Relaxed structures from a DFT study of Zn on Mo's site at the ⟨100⟩ edge dislocation in Mo (Im-3m)

They can include metastable forms and reference structures, such as a clean host or a free molecule. Learned potentials proposed many of the starting structures, and made any amorphous part.

The defect in the dipole's cell (Mo587Zn), relaxed in PBEsol with the first 378 atoms held:
588
Lattice="33.1361 0 0 0.0801 30.9729 2.2131 0 0 8.8525" pbc="T T T"
Mo 2.434 0.115 2.214
Mo 15.677 0.063 2.215
Mo 5.752 0.269 2.214
Mo 12.323 0.321 2.215
Mo 9.05 0.395 2.215
Mo 17.471 2.063 2.214
Mo 0.67 2.172 2.214
Mo 3.99 2.324 2.214
Mo 14.122 2.3 2.215
Mo 7.349 2.524 2.214
Mo 10.694 2.629 2.215
Mo 22.416 4.029 2.215
Mo 19.206 4.133 2.215
Mo 28.83 4.128 2.214
Mo 15.973 4.303 2.215
Mo 32.056 4.253 2.214
Mo 2.166 4.386 2.214
Mo 5.458 4.538 2.214
Mo 12.685 4.525 2.216
Mo 8.857 4.796 2.215
Mo 24.039 6.228 2.215
Mo 20.884 6.273 2.215
Mo 27.196 6.273 2.215
Mo 17.724 6.394 2.215
Mo 30.359 6.372 2.214
Mo 0.39 6.494 2.215
Mo 3.573 6.622 2.215
Mo 11.289 6.626 2.218
Mo 14.548 6.554 2.215
Mo 6.757 6.777 2.215
Mo 19.416 8.543 2.215
Mo 22.511 8.459 2.215
Mo 25.614 8.457 2.215
Mo 28.721 8.528 2.214
Mo 31.82 8.642 2.214
Mo 16.344 8.687 2.215
Mo 1.76 8.773 2.214
Mo 13.34 8.846 2.216
Mo 4.787 8.926 2.214
Mo 7.712 9.121 2.216
Mo 10.466 9.086 2.216
Mo 21.018 10.728 2.215
Mo 24.078 10.677 2.214
Mo 27.144 10.715 2.214
Mo 30.202 10.817 2.214
Mo 17.98 10.856 2.215
Mo 0.104 10.951 2.214
Mo 14.979 11.032 2.215
Mo 3.113 11.105 2.214
Mo 12.019 11.245 2.215
Mo 6.087 11.284 2.215
Mo 9.059 11.44 2.216
Mo 22.566 12.93 2.214
Mo 25.606 12.921 2.214
Mo 19.54 13.039 2.215
Mo 28.644 13.005 2.214
Mo 31.664 13.139 2.214
Mo 16.539 13.212 2.215
Mo 1.531 13.295 2.214
Mo 13.554 13.409 2.215
Mo 4.524 13.46 2.214
Mo 7.526 13.598 2.215
Mo 10.556 13.59 2.215
Mo 18.055 15.391 2.215
Mo 33.128 15.487 2.214
Mo 2.993 15.645 2.214
Mo 15.066 15.583 2.214
Mo 6.005 15.781 2.215
Mo 9.036 15.83 2.215
Mo 12.066 15.757 2.214
Mo 1.456 17.835 2.215
Mo 13.58 17.935 2.214
Mo 4.477 17.969 2.215
Mo 10.555 18.044 2.214
Mo 7.514 18.054 2.215
Mo 2.918 20.157 2.215
Mo 12.102 20.246 2.214
Mo 5.977 20.26 2.215
Mo 9.043 20.297 2.214
Mo 4.4 22.446 2.214
Mo 7.506 22.517 2.214
Mo 10.61 22.515 2.213
Mo 2.761 24.602 2.214
Mo 5.925 24.702 2.214
Mo 9.081 24.747 2.214
Mo 12.236 24.702 2.214
Mo 4.29 26.847 2.214
Mo 7.504 26.938 2.214
Mo 10.705 26.945 2.214
Mo 2.599 28.945 2.214
Mo 5.874 29.08 2.214
Mo 12.366 29.101 2.214
Mo 9.124 29.161 2.214
Mo 0.778 0.038 4.427
Mo 4.091 0.192 4.427
Mo 13.983 0.196 4.428
Mo 7.407 0.346 4.428
Mo 10.68 0.395 4.428
Mo 32.161 2.1 4.427
Mo 2.322 2.247 4.427
Mo 15.801 2.174 4.428
Mo 5.661 2.414 4.427
Mo 12.339 2.514 4.428
Mo 9 2.595 4.428
Mo 20.811 4.069 4.428
Mo 27.222 4.077 4.428
Mo 17.583 4.215 4.428
Mo 30.44 4.188 4.428
Mo 0.538 4.319 4.428
Mo 14.342 4.405 4.428
Mo 3.791 4.456 4.427
Mo 7.144 4.661 4.428
Mo 10.455 4.899 4.429
Mo 22.459 6.238 4.428
Mo 25.615 6.241 4.428
Mo 19.301 6.326 4.428
Mo 28.774 6.317 4.427
Mo 31.938 6.432 4.428
Mo 16.128 6.475 4.428
Mo 1.97 6.557 4.427
Mo 12.932 6.615 4.43
Mo 5.148 6.69 4.428
Mo 8.415 6.878 4.427
Mo 24.06 8.447 4.428
Mo 20.96 8.493 4.428
Mo 27.167 8.486 4.428
Mo 17.872 8.609 4.428
Mo 30.271 8.582 4.427
Mo 0.225 8.705 4.427
Mo 3.281 8.844 4.428
Mo 14.824 8.769 4.429
Mo 11.86 8.926 4.429
Mo 6.259 9.002 4.428
Mo 9.098 9.301 4.43
Mo 22.546 10.692 4.428
Mo 25.611 10.685 4.427
Mo 19.496 10.786 4.428
Mo 28.675 10.76 4.427
Mo 16.474 10.94 4.428
Mo 31.725 10.88 4.427
Mo 1.613 11.026 4.427
Mo 13.495 11.123 4.428
Mo 4.602 11.191 4.428
Mo 7.555 11.398 4.428
Mo 10.557 11.389 4.429
Mo 24.086 12.912 4.427
Mo 21.05 12.973 4.428
Mo 27.127 12.953 4.427
Mo 18.036 13.118 4.428
Mo 30.156 13.068 4.427
Mo 0.031 13.216 4.427
Mo 15.046 13.31 4.428
Mo 3.028 13.378 4.427
Mo 6.022 13.54 4.428
Mo 12.062 13.508 4.428
Mo 9.043 13.622 4.428
Mo 31.628 15.407 4.428
Mo 16.56 15.487 4.427
Mo 1.492 15.567 4.427
Mo 4.498 15.715 4.428
Mo 13.567 15.676 4.427
Mo 7.518 15.821 4.428
Mo 10.553 15.811 4.428
Mo 33.089 17.759 4.428
Mo 2.965 17.906 4.428
Mo 15.084 17.856 4.427
Mo 5.994 18.022 4.428
Mo 12.071 18.002 4.427
Mo 9.035 18.062 4.428
Mo 1.396 20.094 4.428
Mo 4.446 20.214 4.428
Mo 13.624 20.189 4.427
Mo 7.51 20.289 4.427
Mo 10.575 20.283 4.427
Mo 2.85 22.392 4.428
Mo 5.954 22.488 4.427
Mo 9.06 22.527 4.427
Mo 12.161 22.481 4.427
Mo 4.346 24.657 4.427
Mo 7.506 24.734 4.427
Mo 10.661 24.736 4.427
Mo 2.68 26.786 4.427
Mo 5.898 26.898 4.427
Mo 12.31 26.905 4.427
Mo 9.107 26.956 4.427
Mo 4.24 29.016 4.427
Mo 14.005 29.014 4.428
Mo 7.503 29.132 4.427
Mo 10.745 29.151 4.428
Mo 2.434 0.115 6.641
Mo 15.677 0.063 6.641
Mo 5.753 0.269 6.64
Mo 12.323 0.321 6.641
Mo 9.05 0.395 6.641
Mo 17.471 2.063 6.641
Mo 0.67 2.172 6.641
Mo 3.99 2.324 6.64
Mo 14.122 2.3 6.641
Mo 7.349 2.524 6.641
Mo 10.694 2.629 6.641
Mo 22.416 4.029 6.641
Mo 19.206 4.133 6.641
Mo 28.83 4.128 6.641
Mo 15.973 4.303 6.641
Mo 32.056 4.253 6.641
Mo 2.166 4.386 6.641
Mo 5.458 4.538 6.64
Mo 12.685 4.525 6.642
Mo 8.857 4.797 6.641
Mo 24.039 6.228 6.641
Mo 20.884 6.273 6.641
Mo 27.196 6.273 6.641
Mo 17.724 6.394 6.641
Mo 30.359 6.372 6.64
Mo 0.39 6.494 6.641
Mo 3.573 6.622 6.641
Mo 11.289 6.626 6.643
Mo 14.548 6.554 6.642
Mo 6.757 6.777 6.641
Mo 19.416 8.543 6.641
Mo 22.511 8.459 6.641
Mo 25.614 8.457 6.641
Mo 28.721 8.528 6.641
Mo 31.82 8.642 6.64
Mo 16.344 8.687 6.642
Mo 1.76 8.773 6.64
Mo 13.34 8.846 6.643
Mo 4.787 8.926 6.641
Mo 7.712 9.121 6.642
Mo 10.466 9.086 6.643
Mo 21.018 10.728 6.641
Mo 24.078 10.677 6.641
Mo 27.144 10.715 6.64
Mo 30.202 10.817 6.64
Mo 17.98 10.856 6.641
Mo 0.104 10.951 6.64
Mo 14.979 11.032 6.641
Mo 3.113 11.105 6.64
Mo 12.019 11.245 6.641
Mo 6.087 11.284 6.641
Mo 9.059 11.44 6.642
Mo 22.566 12.93 6.641
Mo 25.606 12.921 6.64
Mo 19.54 13.039 6.641
Mo 28.644 13.005 6.64
Mo 31.664 13.139 6.64
Mo 16.539 13.212 6.641
Mo 1.531 13.295 6.64
Mo 13.554 13.409 6.641
Mo 4.524 13.46 6.64
Mo 7.526 13.598 6.641
Mo 10.556 13.59 6.641
Mo 18.055 15.391 6.641
Mo 33.128 15.487 6.64
Mo 2.993 15.645 6.641
Mo 15.066 15.583 6.64
Mo 6.005 15.781 6.641
Mo 9.036 15.83 6.641
Mo 12.066 15.757 6.641
Mo 1.456 17.835 6.641
Mo 13.58 17.935 6.64
Mo 4.477 17.969 6.641
Mo 10.555 18.044 6.64
Mo 7.514 18.054 6.641
Mo 2.918 20.157 6.641
Mo 12.102 20.246 6.64
Mo 5.977 20.26 6.641
Mo 9.043 20.297 6.64
Mo 4.4 22.446 6.641
Mo 7.506 22.517 6.64
Mo 10.61 22.515 6.64
Mo 2.761 24.602 6.641
Mo 5.925 24.702 6.64
Mo 9.081 24.747 6.64
Mo 12.236 24.702 6.64
Mo 4.29 26.847 6.64
Mo 7.504 26.938 6.64
Mo 10.705 26.945 6.64
Mo 2.599 28.945 6.64
Mo 5.874 29.08 6.64
Mo 12.366 29.101 6.641
Mo 9.124 29.161 6.64
Mo 0.778 0.038 8.854
Mo 4.091 0.192 8.854
Mo 13.983 0.196 8.854
Mo 7.407 0.346 8.854
Mo 10.68 0.395 8.855
Mo 32.161 2.1 8.854
Mo 2.322 2.247 8.854
Mo 15.801 2.174 8.855
Mo 5.661 2.414 8.854
Mo 12.339 2.514 8.855
Mo 9 2.595 8.855
Mo 20.811 4.069 8.854
Mo 27.222 4.077 8.854
Mo 17.583 4.215 8.854
Mo 30.44 4.188 8.854
Mo 0.538 4.319 8.854
Mo 14.341 4.405 8.855
Mo 3.791 4.456 8.854
Mo 7.144 4.661 8.855
Mo 10.456 4.897 8.856
Mo 22.459 6.238 8.855
Mo 25.615 6.241 8.855
Mo 19.301 6.326 8.855
Mo 28.774 6.317 8.854
Mo 31.938 6.432 8.855
Mo 16.128 6.475 8.855
Mo 1.97 6.557 8.854
Mo 12.932 6.615 8.857
Mo 5.148 6.69 8.855
Mo 8.415 6.878 8.854
Mo 24.06 8.447 8.855
Mo 20.96 8.493 8.855
Mo 27.167 8.486 8.854
Mo 17.872 8.609 8.855
Mo 30.271 8.582 8.854
Mo 0.225 8.705 8.854
Mo 3.281 8.844 8.854
Mo 14.824 8.769 8.856
Mo 11.86 8.926 8.856
Mo 6.259 9.002 8.855
Mo 9.098 9.301 8.856
Mo 22.546 10.692 8.854
Mo 25.611 10.685 8.854
Mo 19.496 10.786 8.855
Mo 28.675 10.76 8.854
Mo 16.474 10.94 8.855
Mo 31.725 10.88 8.854
Mo 1.613 11.026 8.854
Mo 13.495 11.123 8.855
Mo 4.602 11.192 8.854
Mo 7.555 11.398 8.854
Mo 10.557 11.389 8.855
Mo 24.086 12.912 8.854
Mo 21.05 12.973 8.854
Mo 27.127 12.953 8.854
Mo 18.036 13.118 8.855
Mo 30.156 13.068 8.854
Mo 0.031 13.216 8.854
Mo 15.046 13.31 8.855
Mo 3.028 13.378 8.854
Mo 6.022 13.54 8.855
Mo 12.062 13.508 8.855
Mo 9.043 13.622 8.855
Mo 31.628 15.407 8.854
Mo 16.56 15.487 8.854
Mo 1.492 15.567 8.854
Mo 4.498 15.715 8.855
Mo 13.567 15.676 8.854
Mo 7.518 15.821 8.855
Mo 10.553 15.811 8.854
Mo 33.089 17.759 8.855
Mo 2.965 17.906 8.854
Mo 15.084 17.856 8.854
Mo 5.994 18.022 8.855
Mo 12.071 18.002 8.854
Mo 9.035 18.062 8.854
Mo 1.396 20.094 8.855
Mo 4.446 20.214 8.854
Mo 13.624 20.189 8.854
Mo 7.51 20.289 8.854
Mo 10.575 20.283 8.854
Mo 2.85 22.392 8.854
Mo 5.954 22.488 8.854
Mo 9.06 22.527 8.854
Mo 12.161 22.481 8.854
Mo 4.346 24.657 8.854
Mo 7.506 24.734 8.854
Mo 10.661 24.736 8.853
Mo 2.68 26.786 8.854
Mo 5.898 26.898 8.854
Mo 12.31 26.905 8.854
Mo 9.107 26.956 8.854
Mo 4.24 29.016 8.854
Mo 14.005 29.014 8.854
Mo 7.503 29.132 8.854
Mo 10.745 29.151 8.854
Mo 24.002 1.822 2.215
Mo 20.754 1.888 2.214
Mo 27.248 1.887 2.215
Mo 30.519 2.025 2.214
Mo 25.62 4.037 2.215
Mo 24.085 15.143 2.213
Mo 21.056 15.217 2.215
Mo 27.116 15.191 2.214
Mo 30.128 15.328 2.214
Mo 22.567 17.385 2.21
Mo 25.597 17.371 2.213
Mo 28.6 17.51 2.213
Mo 19.568 17.562 2.213
Mo 31.591 17.679 2.215
Mo 16.581 17.763 2.214
Mo 24.072 19.532 2.217
Mo 21.108 19.719 2.211
Mo 27.044 19.68 2.217
Mo 18.144 19.938 2.214
Mo 30.012 19.865 2.215
Mo 33.017 20.024 2.215
Mo 15.141 20.119 2.214
Mo 25.442 21.834 2.227
Mo 22.678 21.866 2.195
Mo 19.794 22.115 2.212
Mo 28.344 22.051 2.215
Mo 31.36 22.203 2.215
Mo 1.3 22.334 2.215
Mo 16.782 22.288 2.213
Mo 13.708 22.432 2.214
Mo 26.328 24.206 2.191
Mo 21.813 24.279 2.231
Mo 29.542 24.348 2.211
Mo 18.583 24.415 2.213
Mo 32.726 24.482 2.216
Mo 15.403 24.581 2.213
Mo 24.103 26.161 2.178
Mo 20.48 26.44 2.228
Mo 27.634 26.413 2.214
Mo 30.941 26.585 2.214
Mo 1.058 26.722 2.214
Mo 17.17 26.669 2.215
Mo 13.922 26.841 2.214
Mo 22.411 28.405 2.235
Mo 25.73 28.42 2.209
Mo 29.106 28.635 2.215
Mo 19.016 28.679 2.215
Mo 32.44 28.8 2.214
Mo 15.657 28.908 2.215
Mo 24.072 30.592 2.217
Mo 20.79 30.686 2.218
Mo 27.355 30.687 2.211
Mo 17.441 30.912 2.215
Mo 30.675 30.852 2.215
Mo 22.379 1.836 4.428
Mo 25.622 1.839 4.428
Mo 19.112 1.97 4.425
Mo 28.879 1.954 4.427
Mo 24.016 4.021 4.428
Mo 22.568 15.164 4.427
Mo 25.603 15.152 4.427
Mo 19.554 15.298 4.428
Mo 28.624 15.257 4.427
Mo 24.081 17.349 4.427
Mo 27.103 17.428 4.427
Mo 21.061 17.463 4.427
Mo 30.096 17.593 4.428
Mo 18.075 17.661 4.427
Mo 22.573 19.579 4.426
Mo 25.571 19.57 4.427
Mo 19.629 19.84 4.427
Mo 28.527 19.776 4.427
Mo 31.511 19.95 4.428
Mo 16.648 20.034 4.427
Mo 24.026 21.682 4.425
Mo 21.272 22.009 4.426
Mo 26.858 21.959 4.426
Mo 29.833 22.132 4.428
Mo 18.303 22.198 4.426
Mo 32.892 22.271 4.428
Mo 15.252 22.366 4.427
Mo 24.663 24.116 4.428
Mo 20.195 24.328 4.426
Mo 27.915 24.278 4.427
Mo 31.127 24.42 4.428
Mo 1.174 24.544 4.427
Mo 17.003 24.498 4.427
Mo 13.824 24.649 4.427
Mo 22.546 26.156 4.427
Mo 25.924 26.311 4.428
Mo 29.298 26.506 4.428
Mo 18.816 26.564 4.427
Mo 32.572 26.655 4.428
Mo 15.545 26.758 4.427
Mo 24.093 28.37 4.427
Mo 20.757 28.504 4.427
Mo 27.431 28.542 4.428
Mo 30.781 28.719 4.428
Mo 17.329 28.798 4.427
Mo 0.953 28.873 4.427
Mo 22.438 30.613 4.428
Mo 25.711 30.617 4.427
Mo 19.128 30.792 4.427
Mo 29.018 30.771 4.428
Mo 32.336 30.932 4.427
Mo 24.003 1.821 6.641
Mo 20.753 1.889 6.641
Mo 27.247 1.89 6.641
Mo 30.516 2.023 6.641
Mo 25.619 4.037 6.641
Mo 24.085 15.143 6.641
Mo 21.056 15.217 6.64
Mo 27.116 15.191 6.64
Mo 30.128 15.328 6.641
Mo 22.567 17.385 6.643
Mo 25.597 17.371 6.641
Mo 28.6 17.51 6.642
Mo 19.568 17.562 6.64
Mo 31.591 17.679 6.641
Mo 16.581 17.763 6.64
Mo 24.073 19.531 6.635
Mo 21.108 19.719 6.643
Mo 27.044 19.679 6.636
Mo 18.144 19.938 6.639
Mo 30.012 19.865 6.641
Mo 33.018 20.024 6.641
Mo 15.141 20.119 6.64
Mo 25.442 21.833 6.624
Mo 19.794 22.115 6.639
Mo 28.344 22.05 6.639
Mo 31.36 22.203 6.64
Mo 1.3 22.334 6.64
Mo 16.782 22.287 6.641
Mo 13.708 22.432 6.64
Mo 21.816 24.279 6.619
Mo 29.542 24.348 6.644
Mo 18.583 24.415 6.64
Mo 32.725 24.482 6.639
Mo 15.403 24.581 6.64
Mo 20.479 26.439 6.626
Mo 27.635 26.413 6.642
Mo 30.941 26.585 6.641
Mo 1.059 26.722 6.64
Mo 17.17 26.669 6.64
Mo 13.922 26.841 6.641
Mo 22.411 28.404 6.619
Mo 25.73 28.421 6.647
Mo 29.106 28.635 6.641
Mo 19.016 28.679 6.638
Mo 32.439 28.8 6.641
Mo 15.657 28.908 6.64
Mo 24.072 30.592 6.638
Mo 20.79 30.686 6.636
Mo 27.355 30.687 6.644
Mo 17.441 30.912 6.64
Mo 30.675 30.852 6.64
Mo 22.678 21.865 6.656
Mo 26.328 24.205 6.664
Mo 24.106 26.161 6.676
Mo 22.379 1.836 8.853
Mo 25.622 1.839 8.853
Mo 19.112 1.97 8.856
Mo 28.879 1.954 8.855
Mo 24.016 4.021 8.854
Mo 22.567 15.163 8.853
Mo 25.604 15.151 8.853
Mo 19.555 15.3 8.854
Mo 28.623 15.258 8.853
Mo 24.08 17.352 8.853
Mo 27.104 17.432 8.853
Mo 21.061 17.465 8.853
Mo 30.096 17.595 8.854
Mo 18.074 17.663 8.853
Mo 22.585 19.604 8.853
Mo 25.57 19.574 8.853
Mo 19.635 19.845 8.853
Mo 28.521 19.786 8.854
Mo 31.51 19.949 8.854
Mo 16.649 20.034 8.853
Mo 24.093 21.68 8.852
Mo 21.285 22.03 8.852
Mo 26.877 21.972 8.853
Mo 29.849 22.121 8.854
Mo 18.304 22.196 8.852
Mo 32.897 22.271 8.854
Mo 15.251 22.367 8.853
Mo 20.195 24.331 8.852
Zn 24.021 24.297 8.854
Mo 27.972 24.277 8.854
Mo 31.138 24.416 8.854
Mo 1.177 24.544 8.853
Mo 17.01 24.501 8.853
Mo 13.825 24.649 8.853
Mo 22.255 26.307 8.852
Mo 25.905 26.267 8.852
Mo 29.306 26.512 8.854
Mo 18.828 26.568 8.853
Mo 32.572 26.655 8.854
Mo 15.55 26.759 8.853
Mo 24.067 28.396 8.854
Mo 20.723 28.542 8.853
Mo 27.417 28.528 8.854
Mo 30.78 28.723 8.854
Mo 17.332 28.798 8.854
Mo 0.954 28.873 8.854
Mo 22.439 30.607 8.853
Mo 25.707 30.614 8.854
Mo 19.121 30.799 8.854
Mo 29.015 30.771 8.854
Mo 32.336 30.932 8.854
